Tetragonal LaTiBN from first principles

This crystal was derived from LaRuBN (P4/nmm; itself a constructed crystal) by replacing Ru by Ti.

r2SCAN: meta-GGA DFT (our DFT code), gave the structure
HSE06: hybrid DFT (our DFT code), at the r2SCAN geometry
PBEsol: plane-wave DFT (our DFT code), relaxed for itself
MACE-MPA-0: machine-learned potential, relaxed for itself

Computing times, on virtual CPUs of a shared AMD EPYC server
Method | k-points | One run
r2SCAN (our DFT code) | 10×10×5 | 2.1 min on 1 CPU
PBEsol (our DFT code) | 10×10×5 | 65 s on 1 CPU
r2SCAN+SOC (VASP) | 10×10×5 | not given
r2SCAN+rVV10 (our DFT code) | 10×10×5 | 65 s on 1 CPU
HSE06 (our DFT code) | 8×8×4 | 3.1 min on 6 CPUs
MACE-MPA-0 | n/a | under 1 s on 1 CPU
PBEsol+DMFT (w2dynamics) | 10×10×4 | not given
One run is the wall time to compute the 8-atom cell from scratch, at fixed geometry with those k-points, plus any analysis of its bands, orbitals and charges, which differs between methods. DMFT's k-points and times are for primitive cells, which can have fewer atoms, and one run covers its bands and all the iterations of its loop.

r2SCAN tends to overstate a metal's moments. HSE06 tends to make a metal's bands too wide and its moments too large, so a GGA is often nearer to measurement. The density of states is a broadened average over interpolated bands, and can be 20% or more from the value at the Fermi level itself. Bulk LaTiBN was computed with parallel spins. At its relaxed geometry under PBEsol, one antiparallel start ends within 15 meV per magnetic atom, so the true order is left open. That test may not hold for r2SCAN, which finds much larger moments.

The crystal is tetragonal (P4/nmm). Its primitive cell in extended XYZ format, in Å:
8
Lattice="3.7702 0 0 0 3.7702 0 0 0 8.6523" pbc="T T T"
B 1.885 0 6.967
B 0 1.885 1.685
N 1.885 0 5.545
N 0 1.885 3.107
Ti 0 0 0
Ti 1.885 1.885 0
La 1.885 0 2.964
La 0 1.885 5.689

Property | r2SCAN | HSE06 | PBEsol | MACE-MPA-0
Formation energy (eV/atom) | −0.917 | n/a | −0.835 | −0.864
Spin moment per atom (μB) | 0.38 | 0.44 | 0.25 | n/a
Volume per atom (Å³) | 15.37 | n/a | 14.77 | 14.60
Bulk modulus (GPa) | n/a | n/a | 129 | 134
Density of states at E_F (states/eV per atom) | 0.48 | 0.37 | 0.87 | n/a
Shear modulus (GPa) | n/a | n/a | 64 | 51
Debye temperature from elasticity (K) | n/a | n/a | 444 | 399

It has no band gap in r2SCAN. It has none in HSE06 either. LDA in the program VASP disagrees on the spin moment per atom, giving 0.00 μB. Dynamical mean-field theory (PBEsol+DMFT in w2dynamics; U = 4.6 eV and J = 0.57 eV on Ti d; a static U of 6 eV on N p; no 4f states) describes the paramagnet at 600 K. Such results depend on U and J, and some true Mott insulators stay metals. The paramagnet is a metal whose quasiparticles are damped, so its mass enhancement is rough. It has a mass enhancement of 1.5 and no large unscreened d moment.

At 0 K, PBEsol finds no imaginary vibration at the zone centre.